Relaxed structures from a DFT study of interstitial H in amorphous Sn-Zn oxide (Sn:Zn = 1:2)

They can include metastable forms and reference structures, such as a clean host or a free molecule. Learned potentials proposed many of the starting structures, and made any amorphous part.

A periodic cell (HO88Sn22Zn44, charge -1), relaxed in r2SCAN:
155
Lattice="12.3162 0 0 0 12.3162 0 0 0 12.3162" pbc="T T T"
O 4.607 7.673 0.118
O 1.907 1.594 0.229
O 4.891 0.923 0.446
O 10.778 2.372 0.431
Zn 3.771 2.635 0.503
O 0.197 4.693 0.572
Zn 1.13 7.453 0.561
Zn 6.753 1.667 0.74
O 2.085 9.082 0.842
O 4.997 10.271 0.812
Zn 10.78 0.46 0.928
O 5.635 3.429 0.898
O 2.587 6.062 0.892
Sn 10.997 6.081 0.903
O 11.424 9.798 0.875
O 9.483 7.49 1.044
Sn 0.854 10.639 1.422
O 8.205 3.001 1.46
Sn 9.521 9.492 1.524
O 7.467 9.527 1.818
Sn 4.302 6.695 1.873
O 2.627 11.586 1.854
O 9.399 11.649 1.871
Sn 4.708 11.859 1.982
O 0.067 0.226 2.093
Zn 10.036 3.046 2.095
O 2.453 3.152 2.066
Zn 1.371 4.875 2.116
O 0.025 7.107 2.153
Sn 1.991 1.159 2.285
O 6.137 6.011 2.318
O 6.698 0.427 2.418
Sn 6.819 4.129 2.371
O 10.293 4.968 2.415
O 3.969 1.134 3.017
O 4.552 8.286 3.097
Zn 3.691 3.673 3.406
O 3.485 5.634 3.393
O 10.251 9.068 3.414
O 0.924 9.877 3.361
Sn 6.374 9.24 3.493
Sn 8.389 12.173 3.506
O 10.968 2.663 3.7
O 5.559 3.376 3.787
O 5.181 10.86 3.771
O 7.958 4.633 3.947
Sn 12.067 8.176 3.922
Zn 2.877 8.87 3.871
Zn 5.802 1.46 3.971
O 0.715 4.685 3.967
Zn 11.799 0.981 4.057
O 1.499 0.873 4.224
O 7.463 7.756 4.175
Sn 11.069 4.653 4.258
Zn 6.726 6.056 4.428
O 7.837 10.468 4.451
O 10.148 0.02 4.569
Zn 9.31 7.718 4.61
O 10.914 6.632 4.694
O 1.591 7.625 4.708
O 7.773 1.319 4.829
Zn 2.139 5.705 4.799
Zn 1.485 11.192 4.907
Zn 3.029 1.481 5.344
O 3.108 3.47 5.321
O 3.003 10.074 5.342
Zn 8.168 3.313 5.356
Zn 10.893 10.713 5.472
O 4.856 0.764 5.58
Zn 4.843 4.079 5.831
O 9.945 4.12 5.838
O 11.712 9.039 5.796
O 5.862 9.186 5.934
Sn 4.709 11.004 5.942
O 0.082 11.915 6.031
O 5.818 5.836 6.099
Zn 9.251 0.678 6.287
O 6.525 3.269 6.529
O 8.984 8.22 6.547
Sn 7.828 9.878 6.473
H 3.099 11.861 6.629
Zn 1.596 3.591 6.729
O 1.829 5.691 6.742
Zn 1.508 7.777 6.666
Zn 6.305 1.342 6.774
O 9.443 11.072 6.794
O 6.661 11.568 6.787
Zn 5.319 7.541 6.895
O 2.166 1.558 7.122
O 12.049 2.842 7.187
O 8.767 2.151 7.43
Sn 0.347 0.896 7.52
O 3.476 7.635 7.607
Zn 10.936 8.478 7.651
Sn 10.17 3.696 7.814
O 8.534 5.054 7.927
O 4.547 4.395 7.983
Sn 6.541 4.771 7.972
Zn 8.422 7.008 8.004
Zn 3.214 0.083 8.207
O 0.504 8.282 8.222
O 4.559 10.786 8.169
O 10.959 0.669 8.415
Sn 2.992 5.718 8.428
O 7.59 9.623 8.544
O 2.212 3.789 8.596
O 6.466 6.803 8.573
O 6.08 1.011 8.732
Zn 10.006 11.343 8.664
Zn 3.61 9.141 8.845
O 11.308 4.907 8.939
Sn 6.489 11.276 8.909
O 1.32 11.923 8.958
O 9.823 7.605 9.191
Zn 0.741 10.059 9.215
O 8.378 12.206 9.292
Sn 7.85 1.899 9.377
Zn 3.787 2.972 9.353
Zn 0.575 4.015 9.529
O 11.093 10.015 9.466
O 6.691 3.564 9.608
O 3.489 1.135 9.843
O 9.632 2.867 9.792
O 1.583 5.798 9.985
O 4.132 6.201 10.048
Zn 0.775 7.524 10.042
Zn 10.954 1.436 10.235
Zn 10.562 6.128 10.227
O 2.155 8.988 10.238
Zn 8.833 8.98 10.163
O 4.907 9.067 10.286
O 0.475 2.124 10.4
Sn 5.732 7.236 10.587
Sn 1.784 0.412 10.874
O 6.459 11.365 10.938
Zn 4.821 0.124 11.025
O 3.853 3.702 11.196
O 7.365 8.207 11.24
O 3.255 11.32 11.184
Zn 5.804 4.056 11.326
O 10.371 0.051 11.395
O 7.84 1.667 11.432
Zn 2.918 5.419 11.416
Zn 11.124 10.54 11.355
Zn 8.448 11.999 11.363
O 6.63 5.73 11.579
O 11.908 7.142 11.588
Zn 9.237 3.284 11.798
O 9.677 5.266 11.798
Sn 3.569 9.448 11.827
O 9.011 10.092 11.84
O 0.62 11.385 11.805
Zn 0.303 2.894 12.28
Zn 8.153 6.633 12.276
Zn 6.747 9.791 12.272

A periodic cell (HO88Sn22Zn44, charge -1), relaxed in HSE06:
155
Lattice="12.3162 0 0 0 12.3162 0 0 0 12.3162" pbc="T T T"
O 4.593 7.669 0.13
O 1.917 1.58 0.238
O 10.767 2.369 0.447
O 4.898 0.902 0.459
Zn 3.78 2.62 0.506
O 0.185 4.69 0.596
Zn 1.135 7.447 0.585
Zn 6.757 1.663 0.745
O 2.075 9.092 0.827
O 4.994 10.275 0.801
Zn 10.775 0.452 0.932
O 5.638 3.415 0.898
O 2.595 6.059 0.893
Sn 11.003 6.093 0.905
O 11.416 9.829 0.875
O 9.501 7.505 1.018
Sn 0.852 10.643 1.417
O 8.191 3.016 1.468
Sn 9.522 9.495 1.513
O 7.473 9.522 1.814
Sn 4.294 6.696 1.878
O 2.627 11.573 1.855
O 9.391 11.644 1.882
Sn 4.71 11.845 1.984
O 0.082 0.23 2.083
O 2.456 3.126 2.078
Zn 10.025 3.087 2.091
Zn 1.378 4.855 2.12
O 0.012 7.124 2.159
Sn 2.006 1.139 2.284
O 6.104 5.981 2.318
O 6.704 0.412 2.425
Sn 6.798 4.115 2.376
O 10.291 5.001 2.421
O 3.968 1.105 3.012
O 4.556 8.281 3.092
Zn 3.679 3.68 3.423
O 3.463 5.641 3.386
O 10.246 9.061 3.389
O 0.907 9.88 3.351
Sn 6.379 9.243 3.476
Sn 8.386 12.16 3.509
O 10.966 2.692 3.691
O 5.55 3.359 3.78
O 5.19 10.845 3.76
O 7.935 4.626 3.939
Sn 12.054 8.187 3.923
Zn 2.883 8.872 3.883
Zn 11.792 1.004 4.023
Zn 5.798 1.444 3.967
O 0.703 4.695 3.973
O 1.498 0.869 4.211
O 7.448 7.763 4.16
Sn 11.066 4.671 4.252
Zn 6.72 6.061 4.417
O 7.832 10.466 4.452
O 10.147 0.031 4.553
Zn 9.305 7.745 4.607
O 10.909 6.64 4.686
O 1.574 7.647 4.718
O 7.779 1.31 4.821
Zn 2.115 5.73 4.793
Zn 1.48 11.194 4.89
Zn 3.025 1.466 5.349
O 3.119 3.454 5.33
O 3.02 10.097 5.331
Zn 8.168 3.325 5.358
Zn 10.892 10.737 5.479
O 4.856 0.742 5.576
Zn 4.847 4.083 5.845
O 9.963 4.118 5.834
O 11.673 9.042 5.782
O 5.862 9.196 5.954
Sn 4.718 10.998 5.953
O 0.091 11.914 6.043
O 5.829 5.835 6.104
Zn 9.226 0.683 6.266
O 6.529 3.272 6.536
O 8.951 8.228 6.539
Sn 7.819 9.885 6.473
H 3.113 11.847 6.636
Zn 1.611 3.582 6.731
O 1.859 5.692 6.747
Zn 1.524 7.759 6.684
Zn 6.288 1.349 6.773
O 9.427 11.082 6.784
O 6.659 11.569 6.783
Zn 5.331 7.536 6.907
O 2.158 1.549 7.124
O 12.052 2.837 7.21
O 8.781 2.156 7.435
Sn 0.351 0.892 7.519
O 3.488 7.626 7.625
Zn 10.941 8.48 7.654
Sn 10.171 3.692 7.806
O 8.532 5.043 7.905
O 4.559 4.404 7.989
Sn 6.547 4.771 7.974
Zn 8.43 6.996 7.994
Zn 3.21 0.073 8.225
O 0.508 8.294 8.219
O 4.583 10.783 8.177
O 10.982 0.666 8.424
Sn 3.011 5.712 8.43
O 7.597 9.651 8.538
O 2.228 3.793 8.591
O 6.473 6.789 8.586
Zn 10.005 11.358 8.647
O 6.098 1.019 8.724
O 11.298 4.893 8.934
Zn 3.623 9.137 8.86
Sn 6.502 11.296 8.895
O 1.318 11.936 8.971
O 9.822 7.601 9.185
Zn 0.735 10.068 9.225
O 8.379 12.224 9.287
Sn 7.856 1.908 9.374
Zn 3.776 2.967 9.375
Zn 0.576 4.005 9.501
O 11.083 10.024 9.463
O 6.705 3.569 9.601
O 9.63 2.864 9.788
O 3.485 1.125 9.861
O 1.6 5.796 9.965
O 4.142 6.198 10.047
Zn 0.797 7.521 10.037
Zn 10.963 1.439 10.232
Zn 10.57 6.124 10.227
O 2.157 8.994 10.24
Zn 8.821 8.981 10.15
O 4.9 9.048 10.312
O 0.483 2.129 10.423
Sn 5.729 7.228 10.598
Sn 1.786 0.413 10.884
O 6.457 11.359 10.911
Zn 4.814 0.094 11.046
O 3.859 3.702 11.206
O 7.36 8.197 11.229
O 3.24 11.308 11.191
Zn 5.809 4.059 11.327
Zn 8.449 12.003 11.345
O 10.367 0.061 11.396
O 7.832 1.67 11.423
Zn 2.924 5.42 11.411
Zn 11.115 10.555 11.353
O 6.622 5.737 11.589
O 11.929 7.122 11.589
Zn 9.242 3.278 11.794
O 9.687 5.271 11.806
Sn 3.565 9.444 11.832
O 9.001 10.093 11.839
O 0.619 11.398 11.81
Zn 0.293 2.885 12.301
Zn 8.167 6.634 12.259
Zn 6.749 9.786 12.26

A periodic cell (HO88Sn22Zn44, charge -1), relaxed in r2SCAN:
155
Lattice="12.3162 0 0 0 12.3162 0 0 0 12.3162" pbc="T T T"
O 4.59 7.653 0.124
O 1.796 1.412 0.293
O 10.868 2.418 0.301
O 4.814 0.972 0.489
Zn 3.704 2.727 0.507
O 0.159 4.752 0.587
Zn 1.084 7.494 0.599
Zn 6.694 1.71 0.662
O 5.541 3.509 0.798
O 5.002 10.271 0.818
Zn 10.82 0.526 0.886
Sn 10.98 6.119 0.886
O 2.093 9.077 0.863
O 11.412 9.746 0.875
O 2.544 6.134 1.012
O 9.466 7.514 1.023
O 8.158 3.02 1.375
Sn 0.836 10.608 1.424
Sn 9.518 9.508 1.53
O 7.468 9.554 1.802
O 9.39 11.672 1.827
Zn 10.048 3.102 1.931
Sn 4.278 6.727 1.93
O 2.615 11.541 1.922
Sn 4.682 11.865 1.985
O 0.018 0.139 2.101
O 2.391 3.107 2.104
Zn 1.334 4.849 2.106
O 12.298 7.15 2.181
Sn 1.937 1.118 2.288
Sn 6.763 4.129 2.299
O 6.134 6.04 2.297
O 6.654 0.429 2.374
O 10.244 5.007 2.38
O 3.921 1.081 3.122
O 4.52 8.325 3.158
Zn 3.646 3.666 3.403
O 10.26 9.104 3.429
O 0.948 9.878 3.393
Sn 8.351 12.172 3.448
O 11.01 2.686 3.519
O 3.569 5.628 3.48
Sn 6.393 9.226 3.465
O 5.524 3.353 3.72
O 5.199 10.846 3.769
O 7.956 4.575 3.866
Zn 11.718 0.998 4.01
Zn 5.781 1.454 3.989
O 0.729 4.731 3.964
Sn 12.077 8.181 3.953
Zn 2.874 9.021 3.977
O 7.524 7.775 4.124
O 1.402 0.911 4.213
Sn 11.074 4.641 4.185
Zn 6.818 6.06 4.338
O 7.819 10.479 4.445
O 10.094 0.036 4.536
Zn 9.348 7.737 4.63
O 10.922 6.609 4.704
O 7.711 1.295 4.777
Zn 2.147 5.764 4.784
O 1.631 7.692 4.771
Zn 1.391 11.272 4.871
Zn 3.023 1.45 5.226
Zn 8.184 3.275 5.281
O 3.119 3.411 5.329
O 2.994 10.344 5.45
Zn 10.847 10.711 5.418
O 4.785 0.679 5.671
O 10.035 3.935 5.753
Zn 4.839 4.173 5.777
O 11.665 9.043 5.791
O 5.889 9.158 5.931
Sn 4.842 10.968 5.88
O 5.955 5.889 6.014
O 0.002 11.912 6.03
Zn 9.21 0.668 6.246
O 6.531 3.264 6.426
Sn 7.85 9.875 6.475
O 8.996 8.231 6.557
Zn 1.673 3.592 6.682
O 1.884 5.666 6.74
Zn 1.509 7.693 6.731
Zn 6.197 1.412 6.812
O 9.443 11.08 6.787
O 6.687 11.566 6.786
Zn 5.355 7.5 6.906
O 2.291 1.166 7.029
O 12.218 2.814 7.201
O 8.787 2.145 7.386
Sn 0.392 0.839 7.536
O 3.526 7.614 7.646
O 8.626 5.096 7.704
Zn 10.916 8.517 7.662
Sn 10.213 3.675 7.762
O 4.636 4.559 7.793
Sn 6.628 4.792 7.839
Zn 8.444 7.008 8.009
O 4.44 10.877 8.027
O 0.479 8.283 8.21
Zn 3.256 0.095 8.289
O 10.979 0.704 8.409
Sn 3.087 5.666 8.426
O 7.544 9.631 8.539
O 2.353 3.698 8.551
O 6.492 6.791 8.577
Zn 10.035 11.385 8.649
O 6.088 1.03 8.726
Zn 3.566 9.173 8.817
O 11.361 4.876 8.891
Sn 6.501 11.319 8.893
O 1.319 11.841 8.959
O 9.818 7.594 9.213
Zn 0.71 10.023 9.234
Sn 7.901 1.907 9.326
O 8.385 12.205 9.283
Zn 0.65 3.951 9.413
O 11.049 9.997 9.44
O 6.987 3.685 9.47
O 9.696 2.857 9.74
O 1.597 5.827 9.845
O 3.403 1.075 9.948
Zn 3.528 2.999 9.883
Zn 0.756 7.515 10.015
O 4.203 5.911 10.171
Zn 10.597 6.093 10.184
O 2.154 8.952 10.233
O 4.872 8.999 10.235
Zn 8.799 8.968 10.158
Zn 11 1.448 10.269
O 0.533 2.038 10.309
H 4.98 2.825 10.634
Sn 5.71 7.176 10.584
Sn 1.732 0.32 10.898
O 6.408 11.372 10.909
Zn 4.779 0.127 11.081
Zn 5.907 4.034 11.146
O 7.323 8.196 11.234
O 3.251 11.261 11.216
O 10.383 0.031 11.381
O 7.837 1.674 11.382
Zn 11.082 10.498 11.351
Zn 8.456 12.02 11.363
O 2.609 3.648 11.529
Zn 2.724 5.541 11.48
O 6.649 5.696 11.584
O 11.925 7.16 11.572
Zn 9.294 3.31 11.711
O 9.683 5.296 11.754
Sn 3.57 9.406 11.829
O 8.974 10.098 11.824
O 0.599 11.251 11.774
Zn 0.608 3.032 12.135
Zn 8.156 6.637 12.249
Zn 6.744 9.797 12.252

A periodic cell (HO88Sn22Zn44, charge -1), relaxed in HSE06:
155
Lattice="12.3162 0 0 0 12.3162 0 0 0 12.3162" pbc="T T T"
O 4.581 7.654 0.135
O 1.819 1.399 0.303
O 10.853 2.418 0.327
O 4.826 0.951 0.502
Zn 3.709 2.713 0.515
O 0.148 4.747 0.609
Zn 1.087 7.493 0.621
Zn 6.697 1.712 0.666
O 5.54 3.498 0.807
O 2.084 9.091 0.845
O 5.001 10.277 0.807
Zn 10.817 0.522 0.887
Sn 10.986 6.125 0.888
O 11.407 9.775 0.876
O 2.551 6.139 1.007
O 9.485 7.526 0.999
O 8.139 3.027 1.39
Sn 0.836 10.614 1.419
Sn 9.52 9.508 1.519
O 7.474 9.546 1.799
O 9.384 11.664 1.841
Zn 10.031 3.135 1.939
Sn 4.271 6.73 1.93
O 2.618 11.529 1.924
Sn 4.686 11.853 1.986
O 0.034 0.145 2.093
O 2.394 3.084 2.118
Zn 1.344 4.837 2.108
O 12.287 7.163 2.185
Sn 1.956 1.1 2.29
Sn 6.743 4.119 2.306
O 6.103 6.014 2.297
O 6.659 0.408 2.388
O 10.245 5.035 2.389
O 3.922 1.055 3.117
O 4.526 8.322 3.149
Zn 3.637 3.675 3.419
O 10.255 9.094 3.403
Sn 6.399 9.228 3.449
O 0.934 9.878 3.382
O 10.988 2.711 3.532
O 3.543 5.636 3.468
Sn 8.353 12.158 3.454
O 5.516 3.339 3.716
O 5.205 10.829 3.765
O 7.934 4.572 3.858
Sn 12.063 8.191 3.95
Zn 11.713 1.018 3.973
Zn 5.783 1.44 3.98
O 0.716 4.735 3.967
Zn 2.875 9.02 3.983
O 7.508 7.78 4.113
O 1.403 0.905 4.202
Sn 11.07 4.659 4.184
Zn 6.809 6.065 4.33
O 7.814 10.477 4.447
O 10.098 0.041 4.524
Zn 9.343 7.76 4.624
O 10.919 6.618 4.693
O 7.724 1.287 4.771
Zn 2.123 5.785 4.777
O 1.612 7.709 4.776
Zn 1.393 11.27 4.86
Zn 3.023 1.442 5.23
Zn 8.187 3.289 5.281
O 3.129 3.4 5.337
O 3.011 10.355 5.44
Zn 10.85 10.731 5.433
O 4.79 0.662 5.664
O 10.048 3.957 5.76
Zn 4.844 4.172 5.791
O 11.633 9.042 5.776
Sn 4.853 10.961 5.879
O 5.965 5.887 6.019
O 5.892 9.165 5.951
O 0.02 11.9 6.044
Zn 9.189 0.671 6.228
O 6.537 3.268 6.434
O 8.97 8.238 6.549
Sn 7.842 9.879 6.474
Zn 1.684 3.594 6.688
O 1.906 5.667 6.742
Zn 1.52 7.681 6.743
Zn 6.187 1.416 6.804
O 9.427 11.086 6.78
O 6.686 11.565 6.779
Zn 5.364 7.493 6.918
O 2.29 1.153 7.032
O 12.227 2.806 7.217
O 8.804 2.15 7.39
Sn 0.399 0.835 7.531
O 8.619 5.085 7.702
O 3.533 7.606 7.66
Zn 10.919 8.514 7.663
Sn 10.207 3.676 7.759
O 4.645 4.578 7.793
Sn 6.629 4.793 7.841
Zn 8.45 6.999 7.997
O 4.455 10.881 8.023
O 0.482 8.295 8.207
Zn 3.249 0.083 8.302
O 11.003 0.699 8.41
Sn 3.097 5.665 8.43
O 7.546 9.656 8.531
O 2.368 3.705 8.552
O 6.497 6.781 8.588
Zn 10.034 11.397 8.635
O 6.107 1.035 8.712
Zn 3.58 9.17 8.829
O 11.35 4.861 8.887
Sn 6.512 11.339 8.876
O 1.316 11.855 8.97
O 9.817 7.591 9.205
Zn 0.702 10.034 9.239
Sn 7.904 1.915 9.323
O 8.385 12.222 9.275
Zn 0.65 3.94 9.391
O 11.041 10.006 9.441
O 6.986 3.681 9.457
O 9.694 2.852 9.733
O 1.609 5.827 9.83
Zn 3.513 2.988 9.901
O 3.399 1.064 9.96
Zn 0.779 7.517 10.012
Zn 8.787 8.969 10.147
O 4.205 5.918 10.169
Zn 10.604 6.094 10.186
O 2.154 8.964 10.233
Zn 11.007 1.445 10.258
O 0.537 2.041 10.337
O 4.864 8.978 10.257
H 4.983 2.811 10.644
Sn 5.707 7.168 10.594
Sn 1.736 0.322 10.909
O 6.401 11.366 10.877
Zn 4.773 0.108 11.096
Zn 5.92 4.029 11.151
O 7.318 8.186 11.223
O 3.24 11.251 11.22
Zn 8.455 12.024 11.342
O 10.378 0.04 11.381
O 7.83 1.679 11.372
Zn 11.076 10.515 11.351
O 2.611 3.644 11.544
Zn 2.727 5.531 11.474
O 6.643 5.699 11.588
O 11.944 7.139 11.573
Zn 9.31 3.303 11.704
O 9.695 5.298 11.762
Sn 3.568 9.404 11.833
O 8.963 10.101 11.824
O 0.597 11.271 11.782
Zn 0.613 3.024 12.157
Zn 8.169 6.636 12.231
Zn 6.747 9.792 12.242

A periodic cell (HO88Sn22Zn44, charge -1), relaxed in r2SCAN:
155
Lattice="12.3162 0 0 0 12.3162 0 0 0 12.3162" pbc="T T T"
O 4.58 7.736 0.087
O 1.861 1.667 0.24
O 10.726 2.37 0.429
O 4.82 0.941 0.469
Zn 3.744 2.689 0.488
Zn 1.107 7.503 0.521
Zn 6.719 1.667 0.734
O 0.174 4.676 0.699
O 2.566 6.113 0.834
O 2.071 9.123 0.836
O 4.908 10.327 0.762
Zn 10.751 0.468 0.896
O 5.605 3.43 0.862
Sn 10.981 6.082 0.922
O 11.421 9.799 0.883
O 9.469 7.514 1.007
O 8.15 3.032 1.424
Sn 0.85 10.68 1.41
Sn 9.504 9.513 1.527
O 7.447 9.598 1.797
O 2.604 11.665 1.836
Sn 4.226 6.778 1.862
O 9.405 11.674 1.908
Sn 4.682 11.881 1.995
O 0.037 0.258 2.086
Zn 9.97 3.092 2.077
O 2.484 3.196 2.074
Zn 1.405 4.955 2.186
O 0.054 7.104 2.152
Sn 1.959 1.231 2.277
Sn 6.749 4.149 2.348
O 6.017 6.006 2.313
O 6.67 0.42 2.388
O 10.251 5.004 2.436
O 3.933 1.11 3.116
O 4.515 8.336 3.134
O 3.297 5.712 3.339
O 0.935 9.964 3.344
O 10.263 9.087 3.407
Zn 3.628 3.784 3.468
Sn 6.401 9.209 3.482
Sn 8.367 12.189 3.547
O 10.912 2.686 3.67
O 5.221 10.851 3.744
O 5.488 3.417 3.787
O 7.938 4.589 3.904
O 7.532 7.69 3.941
Sn 12.097 8.208 3.868
Zn 11.706 0.993 4.02
Zn 5.769 1.499 3.953
Zn 2.911 9.013 4.029
O 0.738 4.666 4.104
O 1.421 1.027 4.201
Sn 11.071 4.66 4.253
Zn 6.802 6.055 4.447
O 7.856 10.444 4.447
Zn 9.338 7.694 4.587
O 10.099 0.022 4.66
O 10.951 6.635 4.657
O 1.613 7.769 4.728
Zn 1.418 11.371 4.726
O 7.652 1.354 4.77
Zn 2.09 5.909 4.854
Zn 3.069 1.515 5.26
Zn 8.188 3.267 5.309
O 3.1 3.491 5.376
O 3.017 10.462 5.373
Zn 10.935 10.625 5.539
O 4.852 0.722 5.653
O 11.799 8.969 5.749
O 9.95 4.095 5.832
Zn 4.875 4.054 5.859
O 5.897 9.159 5.855
Sn 4.888 11.016 5.851
O 0.052 11.922 5.974
O 5.916 5.794 6.101
O 8.75 8.067 6.435
Zn 9.566 0.604 6.509
O 6.566 3.26 6.529
Zn 1.45 3.787 6.514
Sn 7.884 9.834 6.471
Zn 6.454 1.319 6.691
O 1.642 5.849 6.776
Zn 0.895 7.888 6.75
H 2.149 10.025 6.834
O 6.765 11.543 6.75
Zn 5.478 7.51 6.909
O 9.524 10.939 6.867
O 2.358 1.064 7.006
O 12.133 2.782 7.1
O 8.772 2.107 7.407
Sn 0.442 0.863 7.467
O 3.702 7.448 7.571
O 1.826 9.511 7.607
Sn 10.152 3.667 7.798
O 4.58 4.379 7.977
Sn 6.579 4.756 7.981
O 8.576 5.023 7.963
Zn 8.498 6.976 7.986
O 4.511 10.908 7.965
Zn 3.291 0.051 8.341
O 10.958 0.632 8.265
Sn 3.002 5.705 8.345
O 2.212 3.715 8.359
Zn 11.29 8.203 8.517
O 7.522 9.596 8.541
O 6.532 6.769 8.604
O 6.104 0.997 8.666
Zn 3.477 9.025 8.682
Zn 10.062 11.27 8.734
O 11.31 4.831 8.928
Sn 6.474 11.285 8.864
O 1.282 12.059 9.043
Zn 3.771 2.997 9.294
Zn 0.913 10.148 9.303
O 8.401 12.163 9.273
Sn 7.84 1.865 9.375
Zn 0.631 3.946 9.424
O 9.668 7.56 9.409
O 11.257 9.989 9.48
O 6.714 3.543 9.618
O 9.624 2.819 9.779
O 3.505 1.198 9.92
O 1.595 5.673 9.925
O 4.109 6.168 10.035
Zn 0.735 7.377 9.98
Zn 10.965 1.41 10.147
O 4.791 9.068 10.133
Zn 8.639 8.995 10.209
Zn 10.541 5.998 10.264
O 2.049 8.833 10.287
O 0.444 2.169 10.402
Sn 5.674 7.254 10.537
Sn 1.771 0.49 10.907
O 6.413 11.353 10.887
O 3.198 11.292 11.043
Zn 4.788 0.095 11.072
O 3.827 3.702 11.153
O 10.398 0.037 11.331
Zn 5.768 4.089 11.294
O 7.234 8.257 11.308
O 7.82 1.605 11.428
Zn 2.909 5.418 11.395
Zn 11.137 10.513 11.374
Zn 8.453 11.985 11.353
O 6.604 5.759 11.545
O 11.909 7.053 11.608
Sn 3.508 9.436 11.747
Zn 9.191 3.255 11.795
O 9.642 5.228 11.835
O 9.02 10.112 11.823
O 0.623 11.423 11.814
Zn 0.233 2.945 12.275
Zn 8.117 6.65 12.264
Zn 6.649 9.829 12.307

A periodic cell (HO88Sn22Zn44, charge -1), relaxed in HSE06:
155
Lattice="12.3162 0 0 0 12.3162 0 0 0 12.3162" pbc="T T T"
O 4.562 7.732 0.102
O 1.872 1.65 0.247
O 4.833 0.92 0.478
O 10.717 2.364 0.45
Zn 3.758 2.671 0.49
Zn 1.113 7.492 0.538
Zn 6.728 1.66 0.74
O 0.161 4.674 0.71
O 4.908 10.335 0.747
O 2.577 6.105 0.843
O 2.057 9.132 0.818
Zn 10.75 0.458 0.902
O 5.617 3.415 0.862
Sn 10.983 6.092 0.924
O 11.407 9.838 0.885
O 9.482 7.528 0.99
O 8.142 3.034 1.441
Sn 0.849 10.684 1.405
Sn 9.502 9.517 1.521
O 7.452 9.586 1.802
O 2.608 11.649 1.836
Sn 4.229 6.773 1.868
O 9.394 11.67 1.923
Sn 4.686 11.867 1.995
O 0.054 0.26 2.08
Zn 9.968 3.124 2.081
O 2.49 3.168 2.082
O 0.033 7.127 2.148
Zn 1.409 4.926 2.178
Sn 1.977 1.209 2.274
O 6.001 5.98 2.308
O 6.674 0.401 2.399
Sn 6.738 4.133 2.352
O 10.256 5.03 2.444
O 3.937 1.084 3.103
O 4.527 8.33 3.128
O 3.309 5.712 3.341
O 0.92 9.966 3.331
O 10.257 9.079 3.388
Zn 3.623 3.784 3.476
Sn 6.405 9.213 3.476
Sn 8.366 12.18 3.555
O 10.92 2.712 3.67
O 5.221 10.835 3.74
O 5.486 3.398 3.777
Zn 5.77 1.482 3.946
O 7.918 4.586 3.897
Sn 12.087 8.217 3.861
Zn 11.71 1.014 4.003
O 7.512 7.698 3.959
Zn 2.923 9.007 4.039
O 0.732 4.682 4.092
O 1.433 1.013 4.186
Sn 11.077 4.677 4.249
Zn 6.784 6.052 4.433
O 7.847 10.447 4.45
O 10.099 0.037 4.645
O 10.951 6.644 4.649
Zn 9.334 7.71 4.588
O 1.601 7.777 4.715
Zn 1.418 11.361 4.722
O 7.663 1.347 4.767
Zn 2.076 5.92 4.843
Zn 3.066 1.502 5.266
Zn 8.191 3.279 5.309
O 3.109 3.474 5.378
O 3.032 10.464 5.375
Zn 10.941 10.641 5.546
O 4.853 0.704 5.643
O 11.797 8.977 5.729
O 9.974 4.098 5.83
Zn 4.876 4.054 5.872
O 5.896 9.171 5.872
Sn 4.896 11.011 5.856
O 0.055 11.938 5.968
O 5.918 5.795 6.104
O 8.74 8.085 6.438
Zn 9.56 0.616 6.491
O 6.571 3.267 6.532
Zn 1.47 3.783 6.53
Sn 7.877 9.841 6.471
Zn 6.447 1.327 6.679
Zn 0.901 7.903 6.742
O 6.767 11.544 6.741
O 1.673 5.835 6.775
H 2.176 10.026 6.835
Zn 5.473 7.505 6.916
O 9.511 10.949 6.851
O 2.35 1.053 7.01
O 12.148 2.779 7.125
O 8.79 2.123 7.41
Sn 0.443 0.861 7.464
O 3.703 7.436 7.592
O 1.839 9.521 7.602
Sn 10.146 3.677 7.792
O 8.568 5.021 7.936
O 4.587 4.385 7.982
Sn 6.578 4.759 7.979
Zn 8.49 6.976 7.984
O 4.532 10.929 7.964
O 10.969 0.635 8.257
Sn 3.012 5.696 8.35
Zn 3.282 0.045 8.351
O 2.228 3.717 8.371
Zn 11.261 8.216 8.523
O 7.526 9.628 8.533
O 6.128 1.014 8.649
O 6.529 6.758 8.616
Zn 3.463 9.003 8.704
Zn 10.062 11.283 8.711
Sn 6.486 11.314 8.844
O 11.296 4.82 8.93
O 1.272 12.071 9.051
Zn 3.767 2.993 9.317
Zn 0.908 10.153 9.297
O 8.403 12.185 9.264
Sn 7.846 1.879 9.37
Zn 0.629 3.941 9.409
O 9.65 7.554 9.417
O 11.246 10.002 9.481
O 6.727 3.552 9.607
O 9.622 2.818 9.775
O 3.499 1.185 9.933
O 1.609 5.671 9.914
O 4.116 6.159 10.036
Zn 0.743 7.37 9.972
Zn 10.97 1.41 10.136
O 4.774 9.045 10.155
Zn 8.617 8.995 10.208
Zn 10.54 5.997 10.273
O 2.044 8.838 10.29
O 0.446 2.17 10.422
Sn 5.664 7.247 10.549
Sn 1.769 0.489 10.912
O 6.405 11.35 10.852
O 3.179 11.28 11.049
Zn 4.776 0.062 11.091
O 3.837 3.7 11.165
O 10.393 0.047 11.332
Zn 5.778 4.091 11.296
O 7.219 8.249 11.305
Zn 8.453 11.992 11.33
O 7.811 1.612 11.417
Zn 2.914 5.415 11.394
Zn 11.131 10.531 11.372
O 6.593 5.767 11.555
O 11.918 7.034 11.61
Zn 9.199 3.245 11.795
O 9.646 5.23 11.849
Sn 3.501 9.431 11.751
O 8.996 10.118 11.829
O 0.62 11.439 11.822
Zn 0.224 2.931 12.296
Zn 8.123 6.651 12.256
Zn 6.654 9.827 12.303
